Relaxed point defects in CaSn2O5 (Cmcm)

Each is one defect in a periodic cell, named by the atoms that it adds and removes. Nearby atoms may have rearranged, and its site needn't be the most stable one. Unless it was free, the lattice is the bulk crystal's, which may come from another functional.

O in place of one Sn atom (Ca10O51Sn19, charge -2), loosely relaxed in r2SCAN:
80
Lattice="0 0 -10.7317 0 10.7701 0 9.8646 5.3851 0" pbc="T T T"
O 4.013 3.341 -10.196
O 5.852 8.721 -10.187
O 7.913 14.04 -10.155
Sn 5.959 3.993 -10.066
O 1.949 8.66 -10.146
Sn 7.879 9.297 -10.054
Sn 3.905 9.376 -10.061
O 0.003 3.293 -10.042
Sn 1.99 3.925 -10.05
Sn 9.859 14.692 -10.037
O 1.936 5.876 -9.593
O 5.756 5.916 -9.568
O 7.936 11.246 -9.604
O 4.11 11.297 -9.563
O 9.853 5.828 -9.396
O 2.037 3.249 -8.079
O 5.974 3.31 -8.09
Ca 2.016 7.404 -8.065
Ca 5.86 7.516 -8.066
O 7.828 8.614 -8.081
O 3.875 8.7 -8.066
Ca 7.822 12.764 -8.075
Ca 3.992 12.897 -8.067
O 9.852 13.906 -8.049
Ca 0.004 2.126 -7.881
O 5.999 5.942 -6.578
O 3.908 11.327 -6.562
O 2.208 5.925 -6.505
O 7.662 11.274 -6.509
O 0.16 0.363 -6.392
O 0.007 3.746 -6.289
Sn 5.935 4.028 -6.065
Sn 9.828 14.506 -6.094
O 4.029 3.407 -6.05
Sn 1.98 3.984 -6.027
O 5.842 8.78 -6.02
Sn 7.898 9.334 -6.02
Sn 3.924 9.41 -6.046
O 7.845 14.002 -5.979
O 1.968 8.675 -5.895
O 0.303 0.629 -4.943
O 2.089 2.293 -4.875
O 7.818 7.606 -4.896
O 3.987 7.516 -4.756
O 9.846 12.806 -4.823
Sn 2.033 6.816 -4.669
Sn 5.973 6.876 -4.73
Sn 7.815 12.171 -4.677
Sn 3.9 12.268 -4.721
O 5.873 12.89 -4.746
O 9.524 15.612 -4.369
O 1.916 4.926 -4.155
O 5.906 4.932 -4.218
O 3.893 10.324 -4.202
O 7.925 10.279 -4.153
Ca 8.031 8.559 -2.758
Ca 1.855 3.209 -2.748
Ca 5.888 3.352 -2.693
O 1.965 7.569 -2.691
Ca 3.993 8.737 -2.689
O 7.902 12.93 -2.696
Ca 9.863 14.151 -2.681
O 5.942 7.521 -2.643
O 3.929 12.911 -2.635
O 0.019 2.164 -2.295
O 2.012 4.825 -1.188
O 6.065 4.899 -1.166
O 7.856 10.189 -1.198
O 3.806 10.282 -1.161
O 0.018 10.25 -1.087
Sn 1.967 6.765 -0.714
Sn 5.9 6.837 -0.673
Sn 7.898 12.132 -0.723
Sn 3.968 12.221 -0.67
O -0.001 7.435 -0.62
O 3.908 7.469 -0.601
O 5.96 12.845 -0.601
Sn 0.007 1.422 -0.494
O 2.024 2.042 -0.373
O 7.847 7.426 -0.39

O in place of one Sn atom (Ca10O51Sn19, charge -4), loosely relaxed in r2SCAN:
80
Lattice="0 0 -10.7317 0 10.7701 0 9.8646 5.3851 0" pbc="T T T"
O 4.016 3.284 -10.169
O 1.974 8.643 -10.24
O 5.886 8.665 -10.201
O 7.919 14.026 -10.171
Sn 1.995 3.9 -10.056
Sn 5.973 3.935 -10.075
Sn 3.93 9.326 -10.097
Sn 7.902 9.292 -10.055
O 0.016 3.262 -9.958
Sn 0.022 9.336 -10.01
O 1.887 5.85 -9.607
O 5.821 5.865 -9.583
O 7.99 11.245 -9.591
O 4.107 11.259 -9.596
O 0.355 0.487 -9.497
O 2.074 3.203 -8.086
Ca 1.984 7.411 -8.082
Ca 5.895 7.455 -8.073
O 0.045 8.52 -8.122
O 3.907 8.647 -8.13
O 7.823 8.604 -8.094
Ca 4.025 12.854 -8.075
O 6.01 14.028 -8.089
Ca 7.951 12.802 -8.04
Ca 9.846 7.378 -7.819
O 8.981 5.585 -7.028
O 2.16 5.879 -6.564
O 5.716 5.896 -6.573
O 3.836 11.269 -6.605
O 7.657 11.245 -6.548
O 0.004 3.705 -6.26
Sn 1.992 3.941 -6.057
Sn 5.985 3.989 -6.072
O 5.812 8.746 -6.07
Sn 3.885 9.352 -6.077
O 4.057 3.354 -6.044
O 1.961 8.642 -6.023
Sn 7.883 9.311 -6.047
Sn 9.797 14.922 -6.044
O 7.876 13.964 -5.894
O 2.064 2.198 -4.936
O 7.754 7.594 -4.903
Sn 5.919 6.842 -4.762
O 3.941 7.492 -4.766
Sn 3.904 12.219 -4.761
O 9.853 12.71 -4.803
O 5.878 12.83 -4.764
Sn 1.957 6.808 -4.74
Sn 7.871 12.162 -4.709
O 0.297 10.182 -4.27
O 2.038 4.901 -4.2
O 6.027 4.904 -4.223
O 3.988 10.284 -4.237
O 7.864 10.259 -4.184
Ca 1.938 3.209 -2.807
Ca 7.924 8.573 -2.79
Ca 5.914 3.304 -2.724
O 1.971 7.506 -2.696
O 5.892 7.473 -2.654
Ca 3.939 8.696 -2.72
O 3.964 12.864 -2.667
O 7.885 12.888 -2.69
Ca 9.862 14.157 -2.736
O 0.012 1.876 -2.563
O 0.002 3.229 -1.82
O 2.207 4.808 -1.183
O 6.007 4.852 -1.182
O 7.692 10.194 -1.177
O 3.845 10.254 -1.194
O 9.713 15.639 -1.078
Sn 1.973 6.742 -0.734
Sn 5.913 6.792 -0.687
Sn 7.912 12.133 -0.717
Sn 3.98 12.192 -0.695
O 0.007 7.39 -0.625
O 3.935 7.433 -0.601
O 5.957 12.83 -0.601
Sn 0.04 1.439 -0.523
O 2.036 2.057 -0.512
O 7.886 7.383 -0.428

O in place of one Sn atom (Ca10O51Sn19, charge +1, atomic moments summing to 2.6 μB), loosely relaxed in r2SCAN:
80
Lattice="0 0 -10.7317 0 10.7701 0 9.8646 5.3851 0" pbc="T T T"
O 3.932 3.297 -10.236
O 1.974 8.653 -10.161
O 5.928 8.681 -10.234
O 7.887 14.04 -10.162
Sn 1.968 3.947 -10.055
Sn 5.927 3.979 -10.081
Sn 7.892 9.333 -10.056
Sn 3.931 9.364 -10.082
O 9.861 8.612 -10.011
Sn 9.863 14.608 -9.969
O 2.04 5.875 -9.592
O 5.972 5.919 -9.589
O 3.886 11.305 -9.589
O 7.816 11.261 -9.593
O 9.861 5.757 -9.258
O 5.918 3.318 -8.077
Ca 2.066 7.411 -8.07
Ca 5.91 7.506 -8.073
O 3.939 8.705 -8.078
O 7.878 8.689 -8.05
Ca 7.792 12.798 -8.071
Ca 3.945 12.891 -8.072
O 1.979 3.301 -8.05
O 9.862 13.824 -8.038
Ca 9.859 7.528 -7.814
O 0.067 0.26 -6.63
O 5.865 5.953 -6.563
O 4.017 11.34 -6.563
O 1.964 5.949 -6.479
O 7.909 11.338 -6.48
Sn 5.942 4.032 -6.066
Sn 0.001 9.128 -6.108
Sn 3.917 9.42 -6.066
O 4.017 3.408 -5.997
Sn 2.039 4.01 -6.014
O 5.84 8.792 -6.001
O 9.86 9.013 -6.023
Sn 7.818 9.399 -6.016
O 1.973 8.688 -5.909
O 7.892 14.085 -5.913
O 2.052 2.248 -4.943
O 7.809 7.632 -4.948
O 3.967 7.509 -4.78
O 5.898 12.898 -4.783
Sn 5.937 6.861 -4.722
Sn 3.924 12.248 -4.724
O 9.863 12.952 -4.711
Sn 2.021 6.829 -4.629
Sn 7.842 12.216 -4.631
O 6.033 4.927 -4.216
O 3.808 10.314 -4.218
O 2.042 4.914 -4.137
O 9.862 6.434 -4.1
O 7.8 10.301 -4.139
O 9.848 15.859 -4.069
Ca 1.862 3.222 -2.763
O 9.857 7.031 -2.846
Ca 7.995 8.611 -2.766
O 3.884 2.146 -2.682
Ca 5.865 3.341 -2.703
O 5.975 7.533 -2.682
O 1.969 7.561 -2.663
Ca 3.995 8.73 -2.705
O 7.892 12.943 -2.664
Ca 9.862 14.111 -2.567
O 1.842 4.815 -1.189
O 5.921 4.889 -1.185
O 8.027 10.2 -1.189
O 3.942 10.274 -1.185
O 0.001 10.265 -0.999
Sn 1.986 6.766 -0.704
Sn 5.929 6.826 -0.703
Sn 3.932 12.211 -0.703
Sn 7.875 12.151 -0.704
O 1.884 2.057 -0.595
O 7.977 7.441 -0.598
O 3.944 7.462 -0.6
O 5.917 12.846 -0.599
O 9.863 12.813 -0.556
Sn 9.862 6.725 -0.294

O in place of one Sn atom (Ca10O51Sn19, charge -1, atomic moments summing to 0.9 μB), loosely relaxed in r2SCAN:
80
Lattice="0 0 -10.7317 0 10.7701 0 9.8646 5.3851 0" pbc="T T T"
O 4.012 3.334 -10.188
O 5.851 8.719 -10.188
O 0 3.296 -10.071
Sn 1.993 3.921 -10.066
Sn 5.955 3.992 -10.058
O 1.952 8.659 -10.145
Sn 7.871 9.305 -10.067
Sn 3.908 9.375 -10.06
O 7.913 14.046 -10.142
Sn 0 9.304 -10.041
O 1.934 5.867 -9.602
O 5.772 5.914 -9.56
O 4.089 11.296 -9.56
O 7.932 11.251 -9.603
O 9.863 5.832 -9.406
O 2.028 3.258 -8.08
O 5.966 3.306 -8.06
Ca 2.036 7.389 -8.077
Ca 5.875 7.515 -8.064
O 7.831 8.645 -8.081
O 3.89 8.695 -8.056
Ca 7.824 12.773 -8.079
Ca 3.981 12.896 -8.065
O 0.002 8.532 -8.049
Ca 9.859 7.558 -7.948
O 5.96 5.941 -6.564
O 3.943 11.326 -6.557
O 2.127 5.919 -6.498
O 7.756 11.302 -6.499
O 0.12 0.394 -6.382
O 0.001 3.645 -6.222
Sn 5.919 4.023 -6.06
Sn 3.944 9.406 -6.056
Sn 9.86 14.455 -6.107
O 3.998 3.397 -6.001
Sn 1.963 3.962 -6.023
O 5.866 8.781 -5.998
Sn 7.902 9.345 -6.022
O 1.976 8.687 -5.907
O 7.881 14.07 -5.939
O 0.025 0.761 -5.023
O 2.053 2.198 -4.904
O 7.824 7.58 -4.91
O 3.978 7.51 -4.771
O 5.893 12.898 -4.769
O 9.86 12.855 -4.773
Sn 2.042 6.787 -4.656
Sn 5.958 6.87 -4.716
Sn 7.825 12.169 -4.656
Sn 3.915 12.255 -4.712
O 9.752 15.716 -4.353
O 1.94 4.886 -4.154
O 5.958 4.925 -4.213
O 3.88 10.31 -4.21
O 7.899 10.267 -4.153
Ca 1.842 3.183 -2.743
Ca 5.877 3.352 -2.683
O 5.943 7.515 -2.655
O 1.967 7.56 -2.696
Ca 8.031 8.564 -2.745
Ca 3.996 8.736 -2.685
O 3.928 12.9 -2.653
O 7.901 12.943 -2.695
Ca 0.004 8.748 -2.645
O 0.005 2.108 -2.349
O 2.014 4.819 -1.2
O 6.061 4.899 -1.16
O 7.855 10.201 -1.201
O 3.808 10.282 -1.162
O 0.005 10.255 -1.086
Sn 1.972 6.755 -0.716
Sn 5.898 6.835 -0.669
Sn 7.894 12.138 -0.717
Sn 3.968 12.218 -0.669
O 0.001 7.438 -0.624
O 3.909 7.467 -0.602
O 5.958 12.85 -0.599
Sn 0.001 1.431 -0.517
O 2.022 2.048 -0.396
O 7.845 7.434 -0.396

O in place of one Sn atom (Ca10O51Sn19, charge -3, atomic moments summing to 0.9 μB), loosely relaxed in r2SCAN:
80
Lattice="0 0 -10.7317 0 10.7701 0 9.8646 5.3851 0" pbc="T T T"
O 4.01 3.28 -10.195
O 1.957 8.638 -10.192
O 5.872 8.663 -10.201
O 7.922 14.02 -10.18
Sn 1.993 3.904 -10.074
Sn 5.964 3.938 -10.088
Sn 3.921 9.327 -10.091
Sn 7.89 9.286 -10.071
O 0.01 3.256 -9.959
Sn 0.007 9.302 -10.029
O 1.845 5.852 -9.626
O 5.777 5.867 -9.59
O 8.029 11.235 -9.622
O 4.105 11.256 -9.59
O 0.064 0.451 -9.414
O 2.076 3.225 -8.094
Ca 1.995 7.383 -8.086
Ca 5.878 7.468 -8.083
O 0.014 8.512 -8.074
O 7.821 8.601 -8.097
O 3.893 8.652 -8.114
Ca 7.893 12.76 -8.075
Ca 4.017 12.859 -8.083
O 5.997 14.038 -8.105
Ca 0.021 2.105 -7.838
O 9.406 5.638 -6.763
O 5.865 5.896 -6.588
O 3.865 11.278 -6.6
O 2.223 5.881 -6.549
O 7.616 11.248 -6.549
O 0.007 3.767 -6.283
Sn 5.959 3.982 -6.073
O 5.831 8.743 -6.062
Sn 3.918 9.363 -6.078
O 4.043 3.353 -6.049
Sn 1.995 3.948 -6.05
O 1.997 8.627 -5.987
Sn 7.885 9.322 -6.049
O 7.855 13.961 -5.954
Sn 9.852 14.633 -6.046
O 2.054 2.204 -4.934
O 0 7.35 -4.888
O 7.789 7.595 -4.917
Sn 5.955 6.836 -4.757
O 3.978 7.482 -4.766
Sn 3.891 12.222 -4.757
O 5.866 12.842 -4.759
Sn 2.008 6.795 -4.722
Sn 7.842 12.166 -4.72
O 0.058 10.224 -4.361
O 2.01 4.896 -4.189
O 5.977 4.896 -4.228
O 3.948 10.284 -4.234
O 7.897 10.272 -4.187
Ca 1.928 3.2 -2.801
Ca 7.934 8.577 -2.795
Ca 5.899 3.307 -2.718
O 1.955 7.535 -2.721
O 5.905 7.469 -2.657
Ca 3.964 8.699 -2.717
O 3.949 12.857 -2.657
O 7.906 12.91 -2.719
Ca 9.858 14.199 -2.745
O 0.003 1.885 -2.512
O 0.001 3.253 -1.815
O 2.226 4.811 -1.197
O 6.058 4.858 -1.185
O 3.816 10.248 -1.186
O 7.655 10.192 -1.193
O 9.849 15.644 -1.08
Sn 1.967 6.742 -0.751
Sn 5.903 6.797 -0.691
O 0.004 7.413 -0.661
Sn 7.908 12.123 -0.747
Sn 3.971 12.185 -0.691
O 3.915 7.442 -0.608
O 5.96 12.825 -0.608
Sn 0.01 1.434 -0.486
O 2.009 2.019 -0.443
O 7.872 7.392 -0.433

Ca in place of one O atom (Ca11O49Sn20, charge +2), loosely relaxed in r2SCAN:
80
Lattice="0 0 -10.7317 0 10.7701 0 9.8646 5.3851 0" pbc="T T T"
O 3.832 3.312 -10.207
O 6.038 8.696 -10.207
O 1.992 8.67 -10.136
O 7.877 14.057 -10.14
Sn 1.78 3.935 -10.006
Sn 5.846 3.965 -10.03
Sn 0.002 9.307 -10.011
Sn 4.023 9.348 -10.031
Sn 8.094 9.321 -10.005
O 9.854 5.891 -9.616
O 2.17 5.851 -9.545
O 5.97 5.893 -9.533
O 7.695 11.235 -9.545
O 3.892 11.277 -9.532
O 1.916 3.235 -7.979
O 5.874 3.269 -8.033
Ca 2.029 7.432 -8.031
Ca 9.863 7.381 -8.023
Ca 5.967 7.47 -8.028
O 0 8.587 -8.03
O 7.947 8.622 -7.975
O 3.992 8.654 -8.033
Ca 7.836 12.817 -8.03
Ca 3.898 12.854 -8.028
O 0.004 0.473 -6.52
O 2.093 5.836 -6.513
O 5.922 5.901 -6.51
O 7.763 11.22 -6.51
O 3.944 11.285 -6.51
Sn 1.946 3.913 -5.995
Sn 5.889 3.97 -6.033
Sn 7.918 9.298 -5.995
Sn 3.975 9.354 -6.034
Sn 9.862 14.704 -6.039
O 0 3.238 -5.903
O 3.925 3.307 -5.852
O 1.978 8.659 -5.922
O 5.939 8.69 -5.85
O 7.884 14.042 -5.922
Sn 2.03 6.819 -4.752
O -0.001 7.385 -4.762
O 3.96 7.463 -4.762
O 5.903 12.847 -4.76
Sn -0.001 1.41 -4.682
O 1.979 2.067 -4.738
Sn 5.919 6.781 -4.661
O 7.885 7.451 -4.738
Sn 3.945 12.167 -4.661
Sn 7.834 12.203 -4.75
O 5.909 4.846 -4.174
O 3.953 10.231 -4.175
O 9.857 15.631 -4.196
O 1.707 4.894 -4.137
O 8.163 10.278 -4.137
O 0.001 2.153 -2.701
Ca 2.088 3.245 -2.652
Ca 0.001 5.591 -2.664
O 1.888 7.373 -2.662
Ca 7.776 8.629 -2.652
Ca -0.001 8.709 -2.71
Ca 3.892 8.666 -2.65
O 7.975 12.761 -2.662
Ca 5.971 3.282 -2.649
O 5.873 7.468 -2.644
O 3.99 12.851 -2.641
O 1.643 4.905 -1.179
O 0.022 10.142 -1.163
O 8.22 10.291 -1.181
O 5.881 4.872 -1.144
O 3.992 10.255 -1.144
Sn 0.001 1.284 -0.788
O 1.871 2.079 -0.569
Sn 2.033 6.828 -0.569
Sn 5.951 6.806 -0.629
O 0 7.393 -0.553
O 7.992 7.455 -0.582
Sn 3.917 12.189 -0.628
Sn 7.831 12.212 -0.569
O 3.979 7.484 -0.535
O 5.885 12.868 -0.531

Ca in place of one O atom (Ca11O49Sn20, charge +4), loosely relaxed in r2SCAN:
80
Lattice="0 0 -10.7317 0 10.7701 0 9.8646 5.3851 0" pbc="T T T"
Sn 0 9.454 -10.302
O 0.001 3.357 -10.232
Sn 1.971 3.99 -10.155
Sn 7.895 9.373 -10.155
O 3.942 3.35 -10.123
O 1.883 8.745 -10.075
O 5.924 8.733 -10.123
O 7.985 14.122 -10.062
Sn 5.971 3.988 -9.974
Sn 3.898 9.372 -9.976
O 0.012 0.541 -9.599
O 1.811 5.94 -9.52
O 5.551 5.929 -9.478
O 4.312 11.315 -9.477
O 8.054 11.321 -9.519
Ca 0.001 2.105 -8.053
Ca 3.652 2.151 -8.051
O 1.851 3.484 -8.052
Ca -0.001 6.077 -8.051
Ca 3.537 6.259 -8.051
Ca 6.211 7.537 -8.052
O 4.041 8.548 -8.052
O 8.015 8.866 -8.052
Ca 6.329 11.645 -8.052
O 5.824 13.932 -8.052
O 1.811 5.939 -6.583
O 5.553 5.929 -6.627
O 4.313 11.315 -6.626
O 8.054 11.323 -6.582
O 9.863 5.927 -6.508
Sn 5.971 3.989 -6.129
Sn 3.897 9.373 -6.129
O 3.943 3.351 -5.981
O 1.882 8.743 -6.036
O 5.924 8.733 -5.98
O 7.985 14.128 -6.035
O 0 3.357 -5.872
Sn 1.972 3.99 -5.948
Sn 7.893 9.374 -5.949
Sn 0.001 9.456 -5.801
O 3.9 7.556 -4.893
O 5.966 12.942 -4.894
O 2.011 2.122 -4.83
O 0 7.53 -4.751
O 7.855 7.506 -4.828
Sn 1.964 6.901 -4.701
Sn 5.855 6.857 -4.719
Sn 4.012 12.243 -4.719
Sn 7.9 12.285 -4.7
Sn 0.001 1.534 -4.644
O 6.096 4.93 -4.313
O 3.764 10.316 -4.315
O 2.07 4.978 -4.193
O 7.791 10.361 -4.193
O 0.008 10.406 -4.059
O 0.002 2.299 -2.687
Ca 2.062 3.374 -2.686
Ca 5.952 3.45 -2.686
O 5.83 7.522 -2.686
O 1.998 7.578 -2.686
Ca 0.001 8.716 -2.685
Ca 3.918 8.836 -2.687
Ca 7.807 8.758 -2.686
O 4.038 12.906 -2.686
O 7.869 12.96 -2.685
O 9.847 15.792 -1.31
O 2.075 4.978 -1.179
O 7.795 10.361 -1.179
O 6.104 4.929 -1.058
O 3.774 10.316 -1.059
Sn 0.001 1.536 -0.729
Sn 1.965 6.901 -0.672
Sn 5.855 6.857 -0.655
Sn 4.013 12.244 -0.654
Sn 7.902 12.284 -0.669
O 0.001 7.53 -0.621
O 2.013 2.121 -0.544
O 7.854 7.507 -0.543
O 3.901 7.555 -0.479
O 5.967 12.941 -0.475

Ca in place of one O atom (Ca11O49Sn20, charge +3, atomic moments summing to 0.6 μB), loosely relaxed in r2SCAN:
80
Lattice="0 0 -10.7317 0 10.7701 0 9.8646 5.3851 0" pbc="T T T"
O 3.93 3.308 -10.214
O 5.938 8.692 -10.214
O 1.967 8.665 -10.128
O 7.9 14.052 -10.132
Sn 1.994 3.954 -10.008
Sn 5.916 3.969 -10.027
Sn 0.001 9.328 -9.997
Sn 7.876 9.339 -10.009
Sn 3.95 9.351 -10.027
O 9.851 5.911 -9.618
O 2.199 5.871 -9.54
O 5.966 5.904 -9.546
O 3.891 11.286 -9.546
O 7.663 11.256 -9.541
Ca 0 1.992 -8.027
O 1.922 3.242 -8.049
O 5.897 3.273 -8.034
Ca 2.008 7.438 -8.014
Ca 5.93 7.453 -8.02
O 0 8.609 -8.022
O 7.944 8.628 -8.047
O 3.969 8.658 -8.033
Ca 3.936 12.836 -8.02
Ca 7.856 12.823 -8.014
O 0.005 0.475 -6.519
O 2.099 5.828 -6.516
O 5.945 5.892 -6.509
O 7.763 11.212 -6.515
O 3.923 11.276 -6.509
Sn 1.948 3.914 -6.001
Sn 5.892 3.964 -6.031
Sn 3.972 9.347 -6.031
Sn 7.917 9.298 -6.001
Sn 9.863 14.707 -6.027
O 0.001 3.238 -5.941
O 3.918 3.297 -5.878
O 1.977 8.653 -5.907
O 5.947 8.68 -5.875
O 7.886 14.036 -5.907
Sn 2.029 6.814 -4.752
O -0.001 7.38 -4.76
O 3.966 7.459 -4.765
Sn 7.834 12.197 -4.751
O 5.898 12.844 -4.764
Sn -0.001 1.407 -4.685
O 1.973 2.076 -4.741
Sn 5.922 6.774 -4.665
O 7.891 7.46 -4.741
Sn 3.941 12.159 -4.665
O 5.886 4.843 -4.174
O 3.977 10.228 -4.174
O 9.856 15.636 -4.186
O 1.702 4.887 -4.137
O 8.166 10.27 -4.137
O -0.001 2.155 -2.688
Ca 2.084 3.243 -2.651
Ca 5.979 3.274 -2.658
Ca 0.001 5.573 -2.671
O 1.878 7.353 -2.661
Ca 7.779 8.628 -2.651
Ca 0 8.713 -2.704
Ca 3.885 8.658 -2.658
O 7.986 12.741 -2.661
O 5.882 7.465 -2.635
O 3.98 12.849 -2.634
O 0.022 10.158 -1.153
O 1.637 4.881 -1.137
O 5.94 4.86 -1.146
O 3.938 10.244 -1.146
O 8.227 10.267 -1.139
Sn 0 1.302 -0.782
Sn 2.012 6.832 -0.577
Sn 5.917 6.792 -0.646
O 0 7.393 -0.551
O 3.95 7.469 -0.554
Sn 3.95 12.176 -0.645
Sn 7.853 12.217 -0.578
O 5.915 12.854 -0.551
O 1.865 2.14 -0.5
O 7.997 7.52 -0.509

Ca in place of one Sn atom (Ca11O50Sn19, charge -2), loosely relaxed in r2SCAN:
80
Lattice="0 0 -10.7317 0 10.7701 0 9.8646 5.3851 0" pbc="T T T"
O 3.982 3.325 -10.167
O 1.969 8.681 -10.182
O 5.885 8.712 -10.167
O 7.896 14.068 -10.182
O 0.001 3.315 -10.126
Sn 5.938 3.978 -10.059
Sn 3.927 9.361 -10.06
Sn 1.981 3.938 -10.045
Sn 0.001 9.34 -10.042
Sn 7.885 9.326 -10.044
O 1.986 5.879 -9.568
O 5.864 5.91 -9.561
O 4 11.292 -9.562
O 7.876 11.267 -9.568
O 9.861 5.893 -9.55
O 2.013 3.249 -8.068
O 5.961 3.293 -8.076
Ca 1.979 7.437 -8.054
Ca 5.883 7.498 -8.055
O 0.002 8.553 -8.095
O 7.854 8.639 -8.067
O 3.905 8.68 -8.076
Ca 7.887 12.824 -8.053
Ca 3.983 12.879 -8.055
Ca -0.001 2.073 -7.99
O 0.009 0.387 -6.707
O 5.912 5.925 -6.551
O 2.097 5.876 -6.543
O 3.959 11.309 -6.549
O 7.772 11.263 -6.543
O 0 3.455 -6.055
Sn 5.952 3.998 -6.055
Sn 0.002 9.332 -6.061
Sn 3.914 9.382 -6.054
O 4.018 3.363 -6.008
Sn 1.986 3.945 -6.032
O 1.991 8.633 -5.958
O 5.848 8.749 -6.006
Sn 7.88 9.334 -6.031
O 7.876 14.019 -5.959
O 0.001 7.339 -4.856
O 2.106 2.203 -4.817
O 3.95 7.487 -4.767
O 7.76 7.589 -4.816
O 5.916 12.874 -4.766
Ca 0.001 1.388 -4.654
Sn 1.984 6.793 -4.704
Sn 5.904 6.847 -4.703
Sn 3.961 12.233 -4.703
Sn 7.882 12.181 -4.704
O 2.002 4.883 -4.179
O 5.942 4.906 -4.204
O 0 10.04 -4.226
O 3.919 10.292 -4.204
O 7.863 10.271 -4.178
Ca 1.959 3.274 -2.685
Ca 5.937 3.327 -2.69
O 1.982 7.48 -2.677
Ca 0.002 8.646 -2.671
Ca 3.929 8.709 -2.691
Ca 7.909 8.662 -2.685
O 7.884 12.869 -2.677
O 5.895 7.515 -2.648
O 3.972 12.899 -2.648
O 0.001 2.201 -2.457
O 2.002 4.85 -1.164
O 5.953 4.89 -1.167
O 7.869 10.238 -1.164
O 3.917 10.272 -1.168
O 0.005 10.236 -1.148
Sn 1.974 6.784 -0.682
Sn 5.903 6.828 -0.671
Sn 3.963 12.209 -0.671
Sn 7.892 12.171 -0.682
Sn 0 1.423 -0.628
O 3.93 7.468 -0.571
O 5.935 12.854 -0.571
O 2.009 2.072 -0.485
O 0.001 7.417 -0.542
O 7.857 7.46 -0.484

Ca in place of one Sn atom (Ca11O50Sn19, charge -1, atomic moments summing to 0.9 μB), loosely relaxed in r2SCAN:
80
Lattice="0 0 -10.7317 0 10.7701 0 9.8646 5.3851 0" pbc="T T T"
O 3.982 3.328 -10.173
O 1.962 8.68 -10.177
O 5.884 8.715 -10.173
O 7.902 14.067 -10.176
O 0 3.297 -10.101
Sn 5.939 3.983 -10.061
Sn 0 9.325 -10.068
Sn 3.926 9.366 -10.061
Sn 1.985 3.94 -10.048
Sn 7.881 9.328 -10.047
O 1.947 5.878 -9.584
O 5.844 5.911 -9.559
O 4.02 11.294 -9.559
O 7.912 11.266 -9.583
O 9.863 5.854 -9.481
O 2 3.247 -8.063
O 5.953 3.302 -8.076
Ca 2.022 7.41 -8.072
Ca 5.884 7.5 -8.057
O 0.002 8.509 -8.101
O 7.865 8.634 -8.063
O 3.911 8.687 -8.075
Ca 7.844 12.798 -8.071
Ca 3.98 12.882 -8.057
Ca 9.864 7.484 -7.979
O 0.008 0.288 -6.614
O 2.087 5.877 -6.533
O 5.934 5.929 -6.55
O 3.934 11.313 -6.549
O 7.782 11.264 -6.533
O 0 3.43 -6.056
Sn 5.943 4.001 -6.059
Sn 0.003 9.132 -6.117
Sn 3.923 9.386 -6.058
O 4.014 3.365 -6.003
Sn 1.992 3.948 -6.03
O 2.001 8.612 -5.966
O 5.852 8.751 -6.002
Sn 7.874 9.336 -6.029
O 7.868 14 -5.966
O 0.001 7.36 -4.852
O 2.106 2.206 -4.815
O 3.956 7.484 -4.765
O 7.76 7.592 -4.815
O 5.91 12.87 -4.765
Sn 2.005 6.783 -4.69
Sn 5.906 6.844 -4.699
Sn 3.959 12.228 -4.698
Sn 7.861 12.171 -4.69
Ca 0.001 1.51 -4.588
O 0.005 10.121 -4.395
O 1.982 4.877 -4.172
O 5.959 4.902 -4.208
O 3.901 10.287 -4.208
O 7.882 10.264 -4.171
Ca 1.972 3.277 -2.667
Ca 5.925 3.329 -2.687
O 1.961 7.517 -2.693
Ca 0.002 8.722 -2.717
Ca 3.943 8.713 -2.688
Ca 7.898 8.665 -2.667
O 7.906 12.903 -2.693
O 5.9 7.509 -2.644
O 3.969 12.892 -2.644
O 0.001 2.205 -2.428
O 2.001 4.859 -1.169
O 5.977 4.892 -1.166
O 7.871 10.246 -1.168
O 0.002 10.271 -1.153
O 3.893 10.274 -1.167
Sn 1.967 6.793 -0.696
Sn 5.9 6.828 -0.666
Sn 3.967 12.208 -0.666
Sn 7.898 12.18 -0.694
Sn 0.002 1.437 -0.581
O 0.001 7.46 -0.602
O 3.922 7.47 -0.575
O 5.944 12.856 -0.574
O 2.005 2.068 -0.463
O 7.862 7.456 -0.462
